Relaxed structures: β-Al0.25In0.25Ga1.5O3/β-Al0.5Ga1.5O3 on β-In0.25Ga1.75O3(010)

Each layer is strained to the substrate's lattice, and an alloy is one ordered cell. In a superlattice, the layers' middles were held while the interfaces relaxed.

A superlattice of the two layers (Al11Ga41In4O84), relaxed in r2SCAN:
140
Lattice="5.861 0 0 -2.866 12.1013 0 0 0 21.0707" pbc="T T T"
O 0.129 1.896 0.036
O 2.763 1.971 0.043
O 0.119 6.097 0.007
Al 0.006 8.006 0.003
Ga 4.373 0.997 0.057
O 2.94 6.264 0.062
O 0.181 9.959 0.067
O 2.778 10.112 0.108
Ga -1.429 10.941 0.053
O 1.524 3.894 1.525
O 4.437 4.054 1.515
Ga 0.078 5.065 1.53
Ga 3.015 7.331 1.542
O -1.169 8.078 1.487
O 1.38 8.243 1.507
Ga 1.323 1.829 1.56
Al 1.564 10.166 1.569
O -1.387 11.987 1.561
O 1.452 12.03 1.552
In 3.034 4.152 3.049
Ga 0.002 8.035 3.047
Ga 4.345 0.97 3.072
O 0.112 1.841 3.073
O 2.749 1.953 3.074
O 0.157 6.092 3.063
O 2.969 6.299 3.065
O 0.216 10.029 3.06
O 2.753 10.113 3.073
Ga -1.448 10.935 3.068
Ga 1.314 1.796 4.588
O 1.51 3.881 4.588
O 4.425 4.068 4.588
Ga 0.071 5.063 4.588
Ga 3.01 7.314 4.588
O -1.201 8.122 4.588
O 1.406 8.274 4.588
Al 1.587 10.187 4.588
O -1.39 11.961 4.588
O 1.456 12.034 4.588
Ga 4.348 0.96 6.117
O 0.119 1.828 6.117
O 2.749 1.942 6.117
In 3.026 4.138 6.117
O 0.155 6.098 6.117
O 2.96 6.292 6.117
Ga 0.009 8.052 6.117
O 0.221 10.037 6.117
O 2.752 10.132 6.117
Ga -1.442 10.937 6.117
Ga 1.322 1.819 7.639
Ga 0.072 5.047 7.642
Ga 3.005 7.317 7.64
O 1.396 8.266 7.649
Al 1.582 10.177 7.638
O -1.391 11.973 7.64
O 1.454 12.032 7.645
O 1.524 3.883 7.665
O 4.415 4.06 7.67
O -1.199 8.113 7.656
O 2.941 6.28 9.147
Ga 4.366 0.974 9.16
O 0.121 1.884 9.169
O 2.763 1.966 9.168
In 3.046 4.154 9.236
O 0.118 6.039 9.195
Ga -0.015 8.004 9.203
O 0.208 10.014 9.184
O 2.748 10.129 9.155
Ga -1.445 10.944 9.161
Ga 1.368 1.862 10.671
Ga 0.042 5.007 10.737
Ga 2.989 7.228 10.715
O -1.211 8.037 10.749
O 1.381 8.214 10.727
Al 1.564 10.164 10.655
O -1.368 12.012 10.661
O 1.452 12.05 10.687
O 1.586 3.937 10.829
O 4.312 4.105 10.903
O 0.172 9.948 12.145
O 2.778 10.121 12.108
Ga 4.385 1.067 12.156
O 0.167 1.915 12.173
O 2.834 2.139 12.184
O 0.112 6.109 12.2
O 2.911 6.068 12.158
Al -0.011 7.988 12.206
Ga -1.43 10.953 12.158
Al 3.02 4.149 12.252
Ga 1.58 10.165 13.647
O -1.348 12.039 13.647
O 4.328 0.025 13.67
Ga 1.417 1.913 13.653
O 1.65 3.99 13.674
O 4.215 4.145 13.699
Ga 0.017 4.979 13.66
Ga 2.985 7.139 13.661
O -1.219 7.989 13.671
O 1.352 8.126 13.668
Ga 4.408 1.117 15.148
O 0.177 1.994 15.148
O 2.844 2.178 15.148
Al 3.027 4.167 15.148
O 2.912 6.049 15.148
O 0.083 6.052 15.148
Al -0.032 7.934 15.148
O 0.151 9.923 15.148
O 2.818 10.107 15.148
Ga -1.413 10.984 15.148
O 4.333 0.032 16.628
Ga 1.425 1.948 16.628
O 1.65 3.991 16.628
O 4.212 4.132 16.628
Ga 0.014 4.964 16.628
Ga 2.981 7.137 16.628
O -1.217 7.969 16.628
O 1.345 8.111 16.628
Ga 1.57 10.153 16.628
O -1.338 12.069 16.628
Ga 4.392 1.103 18.119
O 0.178 1.933 18.109
O 2.833 2.153 18.114
Al 3.02 4.161 18.054
O 0.11 6.104 18.08
O 2.917 6.075 18.137
Al -0.02 7.972 18.093
O 0.156 9.931 18.101
O 2.817 10.089 18.123
Ga -1.416 10.971 18.106
O 4.327 4.11 19.389
O 1.587 3.951 19.458
O 4.323 0 19.593
Ga 1.374 1.865 19.607
Ga 0.049 5.029 19.556
Ga 3.007 7.23 19.581
O -1.184 8.028 19.59
O 1.352 8.156 19.599
Ga 1.584 10.164 19.627
O -1.368 12.003 19.62
In 3.051 4.153 21.037
